Relaxed point defects in PtAs (P-3m1)

Each is one defect in a periodic cell, named by the atoms that it adds and removes. Nearby atoms may have rearranged, and its site needn't be the most stable one. Unless it was free, the lattice is the bulk crystal's, which may come from another functional.

One interstitial B atom (As36BPt36), relaxed in r2SCAN with the lattice free:
73
Lattice="-5.7698 -9.9935 0 -5.7698 9.9935 0 0 -26.6495 -12.1697" pbc="T T T"
Pt -3.845 -31.064 -11.353
Pt -5.746 -27.771 -11.353
Pt -1.944 -27.771 -11.353
Pt -5.704 -34.458 -11.311
Pt -7.689 -31.088 -11.335
Pt -9.615 -27.685 -11.311
Pt -7.756 -24.464 -11.311
Pt -3.845 -24.431 -11.335
Pt -5.771 -21.095 -11.335
B -9.615 -25.538 -11.168
As -5.776 -29.984 -10.375
As -3.845 -26.64 -10.375
As -5.774 -23.32 -10.397
As -1.916 -23.32 -10.397
As -7.684 -19.99 -10.375
As -3.845 -19.98 -10.397
As -7.595 -26.704 -10.276
As -9.615 -23.205 -10.276
As -5.865 -16.711 -10.276
As -5.766 -23.316 -7.881
As -7.694 -19.985 -7.863
As -3.845 -19.989 -7.881
As -9.615 -16.657 -7.863
As -7.694 -13.322 -7.881
As -5.766 -9.991 -7.863
As -5.777 -16.66 -7.79
As -1.913 -16.66 -7.79
As -3.845 -13.314 -7.79
Pt -5.761 -18.896 -6.894
Pt -7.706 -15.528 -6.894
Pt -3.845 -15.544 -6.88
Pt -9.615 -12.213 -6.929
Pt -5.789 -12.209 -6.894
Pt -1.901 -12.209 -6.894
Pt -7.698 -8.902 -6.894
Pt -3.845 -8.882 -6.906
Pt -5.754 -5.535 -6.894
Pt -7.684 -17.76 -5.258
Pt -3.845 -11.112 -5.258
Pt -5.776 -7.767 -5.258
Pt -5.745 -21.11 -5.245
Pt -3.845 -17.766 -5.238
Pt -9.615 -14.407 -5.245
Pt -5.769 -14.434 -5.238
Pt -1.921 -14.434 -5.238
Pt -7.715 -11.116 -5.245
As -5.767 -16.654 -4.279
As -7.686 -13.326 -4.276
As -3.845 -13.325 -4.279
As -9.615 -9.986 -4.276
As -5.781 -9.999 -4.338
As -1.909 -9.999 -4.338
As -7.692 -6.661 -4.279
As -3.845 -6.647 -4.338
As -5.773 -3.333 -4.276
As -5.815 -10.019 -1.844
As -7.696 -6.658 -1.772
As -3.845 -6.607 -1.844
As -9.615 -3.335 -1.772
As -5.787 -3.341 -1.754
As -1.903 -3.341 -1.754
As -7.645 -0.026 -1.844
As -3.845 0.023 -1.754
As -5.764 3.335 -1.772
Pt -9.615 1.112 -1.011
Pt -5.768 -5.571 -0.804
Pt -7.709 -2.209 -0.804
Pt -3.845 -2.22 -0.845
Pt -5.786 1.122 -0.804
Pt -1.904 1.122 -0.804
Pt -7.692 4.422 -0.804
Pt -3.845 4.443 -0.808
Pt -5.751 7.785 -0.804
